Relaxed structures: Pm-3m VIr3(110) on Fm-3m Rh2P(110)

1 cell of VIr3(110) on 1 of Rh2P(110), with [001] along [1-10]; the film is strained by +2.3% and +2.3% in the plane and −0.8% along its normal. The learned potential PET-MAD placed the film on the substrate, for up to three pairs of terminations. DFT then relaxed up to 6 Å on each side of the interface, with the rest of the substrate held and the rest of the film rigid, and the same atoms of each slab alone.

The interface (15 Ir, 6 P, 12 Rh and 5 V atoms), relaxed in r2SCAN+rVV10:
38
Lattice="3.8877 0 0 0 5.498 0 0 0 38.4" pbc="T T F"
Rh 0 1.377 7.611
P 1.946 2.751 7.637
Rh 0 4.121 7.611
P 0 0.001 9.478
Rh 1.944 1.369 9.522
Rh 1.943 4.13 9.523
Rh 0 1.372 11.433
P 1.944 2.75 11.441
Rh 0.001 4.125 11.433
Rh 1.944 1.378 13.389
Rh 1.944 4.12 13.391
P 0 5.497 13.356
Rh 0 1.404 15.31
Rh 0 4.085 15.311
P 1.944 2.744 15.405
P 0 5.494 16.995
Rh 1.944 1.372 17.467
Rh 1.944 4.094 17.474
Ir 0 2.727 19.03
V 3.887 5.461 19.193
Ir 1.944 1.359 20.248
Ir 1.944 4.088 20.248
V 3.886 2.714 21.597
Ir 0 5.472 21.687
Ir 1.944 1.351 22.933
Ir 1.944 4.092 22.935
Ir 3.887 2.719 24.276
V 3.887 5.467 24.276
Ir 1.943 1.345 25.607
Ir 1.944 4.093 25.61
Ir 0.001 5.47 26.926
V 0.005 2.72 26.978
Ir 1.944 1.357 28.255
Ir 1.942 4.079 28.253
Ir 0.002 2.721 29.578
V 0.006 5.473 29.727
Ir 1.947 1.279 30.824
Ir 1.949 4.164 30.82

The strained slab of Pm-3m VIr3(110) alone (15 Ir and 5 V atoms), relaxed in r2SCAN+rVV10:
20
Lattice="3.8877 0 0 0 5.498 0 0 0 25.6" pbc="T T F"
Ir 0.001 2.71 6.969
V 0.003 5.467 7.032
Ir 1.944 1.31 8.012
Ir 1.944 4.11 8.015
Ir 0.002 5.458 9.445
V 0.007 2.718 9.465
Ir 1.945 1.343 10.754
Ir 1.945 4.082 10.754
Ir 0.003 2.714 12.097
V 0.003 5.462 12.097
Ir 1.947 1.339 13.428
Ir 1.947 4.087 13.431
Ir 0.004 5.464 14.747
V 0.009 2.714 14.799
Ir 1.947 1.351 16.076
Ir 1.945 4.074 16.074
Ir 0.005 2.715 17.398
V 0.01 5.467 17.547
Ir 1.95 1.274 18.645
Ir 1.952 4.159 18.641

The interface (15 Ir, 6 P, 12 Rh and 5 V atoms), relaxed in r2SCAN+rVV10:
38
Lattice="3.8877 0 0 0 5.498 0 0 0 38.4" pbc="T T F"
Rh 0 1.377 7.605
P 1.946 2.751 7.631
Rh 0 4.121 7.605
P 0 0.001 9.473
Rh 1.944 1.369 9.517
Rh 1.943 4.13 9.517
Rh 0 1.372 11.428
P 1.944 2.75 11.435
Rh 0.001 4.125 11.428
Rh 1.944 1.371 13.372
Rh 1.944 4.124 13.372
P 0 5.497 13.369
Rh 0 1.379 15.305
P 1.944 2.745 15.332
Rh 0 4.111 15.303
P 0 5.491 17.186
Rh 1.944 1.404 17.275
Rh 1.944 4.085 17.272
Ir 0 1.397 19.107
Ir 0 4.075 19.105
V 1.944 2.736 20.131
Ir 1.944 5.481 20.402
Ir 0 1.335 21.709
Ir 0 4.129 21.708
V 1.944 5.483 22.932
Ir 1.944 2.733 23.051
Ir 0 1.358 24.338
Ir 0.001 4.106 24.342
V 1.944 2.731 25.673
Ir 1.944 5.481 25.673
Ir 0 1.351 27.02
Ir 0 4.114 27.02
Ir 1.943 2.733 28.314
V 1.947 5.482 28.313
Ir 0 1.373 29.756
Ir 0 4.085 29.757
V 1.946 2.738 30.747
Ir 1.944 5.476 30.813

The strained slab of Pm-3m VIr3(110) alone (15 Ir and 5 V atoms), relaxed in r2SCAN+rVV10:
20
Lattice="3.8877 0 0 0 5.498 0 0 0 25.6" pbc="T T F"
Ir 3.885 1.419 6.971
Ir 3.884 4.023 6.971
V 1.941 2.716 8.086
Ir 1.94 5.47 8.212
Ir 3.883 1.329 9.536
Ir 3.883 4.114 9.537
V 1.941 5.464 10.815
Ir 1.939 2.724 10.877
Ir 3.883 1.347 12.168
Ir 3.883 4.095 12.171
V 1.939 2.72 13.502
Ir 1.939 5.47 13.502
Ir 3.883 1.339 14.85
Ir 3.882 4.103 14.849
Ir 1.938 2.722 16.143
V 1.941 5.471 16.142
Ir 3.883 1.362 17.585
Ir 3.882 4.074 17.586
V 1.94 2.727 18.576
Ir 1.939 5.465 18.642
